Relaxed surfaces of AcPdIn (P-62m)

Miller indices refer to the conventional cell with roughly a = 7.8 Å, c = 4.3 Å. A slab's termination, or an adsorbate's site, needn't be the most stable one. Unless it was free, the lattice is the bulk crystal's, which may come from another functional.

A (11-21) slab (9 Ac, 9 In and 9 Pd atoms), relaxed in RPBE with the first 9 atoms held:
27
Lattice="9.1439 0 0 -1.3741 9.04 0 0 0 23.2821" pbc="T T F"
Pd 3.198 0.174 10.866
Pd -0.308 3.188 10.866
Ac 6.314 1.124 11.118
Ac 0.163 6.412 11.118
In 6.166 4.636 11.574
In 3.656 6.793 11.574
Ac 2.808 3.267 11.845
Pd 6.396 7.441 12.349
In 0.528 0.615 12.416
Pd 6.618 0.838 8.203
Pd -0.166 6.668 8.203
Ac 7.193 4.056 8.274
Ac 2.929 7.721 8.274
In 4.063 2.253 8.52
In 1.617 4.355 8.52
Ac 0.725 0.843 8.975
In 6.241 7.261 9.29
Pd 4.28 4.979 9.419
Pd 5.303 2.702 13.838
Pd 1.874 5.649 13.838
Ac 8.415 3.579 14.093
Ac 2.274 8.857 14.093
Ac 4.905 5.707 14.649
In 7.223 0.218 14.662
In -0.87 7.174 14.662
Pd 0.876 1.019 15.064
In 2.666 3.102 15.312

A (11-21) slab (9 Ac, 9 In and 9 Pd atoms), relaxed in RPBE with the first 14 atoms held:
27
Lattice="9.1439 0 0 -1.3741 9.04 0 0 0 23.2821" pbc="T T F"
In 2.666 3.102 6.72
Pd 0.876 1.019 6.968
In 7.223 0.218 7.37
Ac 4.905 5.707 7.383
In -0.87 7.174 7.37
Ac 8.415 3.579 7.939
Ac 2.274 8.857 7.939
Pd 5.303 2.702 8.194
Pd 1.874 5.649 8.194
In 0.528 0.615 9.616
Pd 6.396 7.441 9.683
Ac 2.808 3.267 10.187
In 6.166 4.636 10.458
In 3.656 6.793 10.458
Ac 6.354 1.124 10.804
Ac 0.156 6.45 10.804
Pd 3.229 0.167 11.137
Pd -0.32 3.218 11.137
Pd 4.287 4.988 12.607
In 6.252 7.274 12.715
Ac 0.736 0.856 13.036
In 4.095 2.251 13.456
In 1.611 4.387 13.456
Ac 7.204 4.067 13.731
Ac 2.938 7.734 13.731
Pd 6.639 0.85 13.752
Pd -0.158 6.691 13.752

A (11-21) slab with C added as an adsorbate (9 Ac, 1 C, 9 In and 9 Pd atoms), relaxed in RPBE with the first 16 atoms held:
28
Lattice="9.1439 0 0 -1.3741 9.04 0 0 0 23.2821" pbc="T T F"
Pd 6.618 0.838 6.953
Ac 7.193 4.056 7.024
Pd -0.166 6.668 6.953
Ac 2.929 7.721 7.024
In 4.063 2.253 7.27
In 1.617 4.355 7.27
Ac 0.725 0.843 7.725
In 6.241 7.261 8.04
Pd 4.28 4.979 8.169
Pd 3.198 0.174 9.616
Pd -0.308 3.188 9.616
Ac 6.314 1.124 9.868
Ac 0.163 6.412 9.868
In 6.166 4.636 10.324
In 3.656 6.793 10.324
Ac 2.808 3.267 10.595
Pd 6.346 7.436 10.977
In 0.483 0.573 11.08
Pd 5.487 2.543 12.599
Pd 1.436 6.117 12.653
Ac 2.288 8.923 12.788
Ac -0.497 3.518 12.894
C 2.282 4.301 12.959
In -1.062 7.159 13.31
In 7.161 0.137 13.414
Ac 4.657 5.47 13.434
Pd 0.794 0.889 13.824
In 2.792 2.725 14.456

A (11-21) slab with C added as an adsorbate (9 Ac, 1 C, 9 In and 9 Pd atoms), relaxed in RPBE with the first 16 atoms held:
28
Lattice="9.1439 0 0 -1.3741 9.04 0 0 0 23.2821" pbc="T T F"
Pd 6.618 0.838 6.953
Ac 7.193 4.056 7.024
Pd -0.166 6.668 6.953
Ac 2.929 7.721 7.024
In 4.063 2.253 7.27
In 1.617 4.355 7.27
Ac 0.725 0.843 7.725
In 6.241 7.261 8.04
Pd 4.28 4.979 8.169
Pd 3.198 0.174 9.616
Pd -0.308 3.188 9.616
Ac 6.314 1.124 9.868
Ac 0.163 6.412 9.868
In 6.166 4.636 10.324
In 3.656 6.793 10.324
Ac 2.808 3.267 10.595
In 0.439 0.635 11.064
Pd 6.318 7.474 11.055
Pd 5.356 2.728 12.57
C 0.505 6.376 12.554
Pd 2.276 5.381 12.682
Ac 8.512 3.884 12.837
Ac 2.062 8.649 12.813
In 7.039 0.407 13.393
Ac 5.05 5.701 13.481
In 7.993 7.447 13.588
Pd 0.779 1.174 13.722
In 2.831 2.948 14.067

A (11-21) slab with C added as an adsorbate (9 Ac, 1 C, 9 In and 9 Pd atoms), relaxed in RPBE with the first 16 atoms held:
28
Lattice="9.1439 0 0 -1.3741 9.04 0 0 0 23.2821" pbc="T T F"
Pd 6.618 0.838 6.953
Ac 7.193 4.056 7.024
Pd -0.166 6.668 6.953
Ac 2.929 7.721 7.024
In 4.063 2.253 7.27
In 1.617 4.355 7.27
Ac 0.725 0.843 7.725
In 6.241 7.261 8.04
Pd 4.28 4.979 8.169
Pd 3.198 0.174 9.616
Pd -0.308 3.188 9.616
Ac 6.314 1.124 9.868
Ac 0.163 6.412 9.868
In 6.166 4.636 10.324
In 3.656 6.793 10.324
Ac 2.808 3.267 10.595
In 0.488 0.55 11.049
Pd 6.371 7.393 11.007
C 2.594 5.74 11.952
Pd 5.099 2.402 12.64
Ac 8.163 3.297 12.882
Ac 2.091 8.554 12.854
Pd 1.077 5.355 13.252
Ac 4.575 5.434 13.443
In 5.59 9.004 13.373
In 7.955 6.983 13.464
Pd 0.602 0.746 13.737
In 2.393 2.786 14.159

A (11-21) slab (9 Ac, 9 In and 9 Pd atoms), relaxed in RPBE with the first 16 atoms held:
27
Lattice="9.1439 0 0 -1.3741 9.04 0 0 0 23.2821" pbc="T T F"
Pd 6.618 0.838 6.953
Ac 7.193 4.056 7.024
Pd -0.166 6.668 6.953
Ac 2.929 7.721 7.024
In 4.063 2.253 7.27
In 1.617 4.355 7.27
Ac 0.725 0.843 7.725
In 6.241 7.261 8.04
Pd 4.28 4.979 8.169
Pd 3.198 0.174 9.616
Pd -0.308 3.188 9.616
Ac 6.314 1.124 9.868
Ac 0.163 6.412 9.868
In 6.166 4.636 10.324
In 3.656 6.793 10.324
Ac 2.808 3.267 10.595
In 0.484 0.563 11.033
Pd 6.383 7.427 10.997
Pd 5.29 2.688 12.581
Pd 1.863 5.634 12.582
Ac 8.401 3.556 12.822
Ac 2.253 8.842 12.823
In 7.219 0.186 13.377
Ac 4.888 5.687 13.398
In -0.899 7.163 13.376
Pd 0.861 1.001 13.693
In 2.642 3.078 14.048

A (11-21) slab with CH3 added as an adsorbate (9 Ac, 1 C, 3 H, 9 In and 9 Pd atoms), relaxed in RPBE with the first 16 atoms held:
31
Lattice="9.1439 0 0 -1.3741 9.04 0 0 0 23.2821" pbc="T T F"
Pd 6.618 0.838 6.953
Ac 7.193 4.056 7.024
Pd -0.166 6.668 6.953
Ac 2.929 7.721 7.024
In 4.063 2.253 7.27
In 1.617 4.355 7.27
Ac 0.725 0.843 7.725
In 6.241 7.261 8.04
Pd 4.28 4.979 8.169
Pd 3.198 0.174 9.616
Pd -0.308 3.188 9.616
Ac 6.314 1.124 9.868
Ac 0.163 6.412 9.868
In 6.166 4.636 10.324
In 3.656 6.793 10.324
Ac 2.808 3.267 10.595
In 0.472 0.611 11.028
Pd 6.391 7.392 11.027
Pd 5.23 2.62 12.47
Pd 1.785 5.674 12.584
Ac 2.274 8.854 12.813
Ac 8.325 3.606 12.992
In -0.809 7.251 13.264
In 7.25 0.156 13.358
Ac 4.992 5.637 13.496
Pd 0.861 1.044 13.692
In 2.625 3.108 14.025
C 6.876 4.609 15.259
H 6.141 3.863 15.631
H 7.838 4.311 15.725
H 6.654 5.568 15.777

A (11-21) slab with CH3 added as an adsorbate (9 Ac, 1 C, 3 H, 9 In and 9 Pd atoms), relaxed in RPBE with the first 16 atoms held:
31
Lattice="9.1439 0 0 -1.3741 9.04 0 0 0 23.2821" pbc="T T F"
Pd 6.618 0.838 6.953
Ac 7.193 4.056 7.024
Pd -0.166 6.668 6.953
Ac 2.929 7.721 7.024
In 4.063 2.253 7.27
In 1.617 4.355 7.27
Ac 0.725 0.843 7.725
In 6.241 7.261 8.04
Pd 4.28 4.979 8.169
Pd 3.198 0.174 9.616
Pd -0.308 3.188 9.616
Ac 6.314 1.124 9.868
Ac 0.163 6.412 9.868
In 6.166 4.636 10.324
In 3.656 6.793 10.324
Ac 2.808 3.267 10.595
In 0.476 0.554 11.024
Pd 6.379 7.421 10.985
Pd 5.353 2.676 12.512
Pd 1.841 5.695 12.512
Ac 8.428 3.558 12.794
Ac 2.251 8.867 12.794
In 7.243 0.192 13.361
In -0.899 7.19 13.361
Ac 4.862 5.657 13.471
Pd 0.907 1.055 13.697
In 2.714 3.158 14.066
C 3.696 4.3 15.891
H 4.788 4.179 16.021
H 3.412 5.362 16.021
H 3.238 3.767 16.738

A (11-21) slab with CH3 added as an adsorbate (9 Ac, 1 C, 3 H, 9 In and 9 Pd atoms), relaxed in RPBE with the first 14 atoms held:
31
Lattice="9.1439 0 0 -1.3741 9.04 0 0 0 23.2821" pbc="T T F"
In 2.666 3.102 6.72
Pd 0.876 1.019 6.968
In 7.223 0.218 7.37
Ac 4.905 5.707 7.383
In -0.87 7.174 7.37
Ac 8.415 3.579 7.939
Ac 2.274 8.857 7.939
Pd 5.303 2.702 8.194
Pd 1.874 5.649 8.194
In 0.528 0.615 9.616
Pd 6.396 7.441 9.683
Ac 2.808 3.267 10.187
In 6.166 4.636 10.458
In 3.656 6.793 10.458
Ac 6.389 1.108 10.795
Ac 0.144 6.451 10.783
Pd 3.245 0.193 11.132
Pd -0.297 3.211 11.113
Pd 4.302 5.045 12.599
In 6.243 7.289 12.756
Ac 0.847 0.797 13.221
In 4.205 2.34 13.29
In 1.645 4.419 13.403
Pd 6.668 0.872 13.738
Ac 7.263 4.055 13.717
Pd -0.235 6.579 13.723
Ac 2.843 7.869 13.809
C 2.414 0.25 15.546
H 1.94 1.218 15.821
H 3.37 0.303 16.112
H 0.438 8.508 16.053
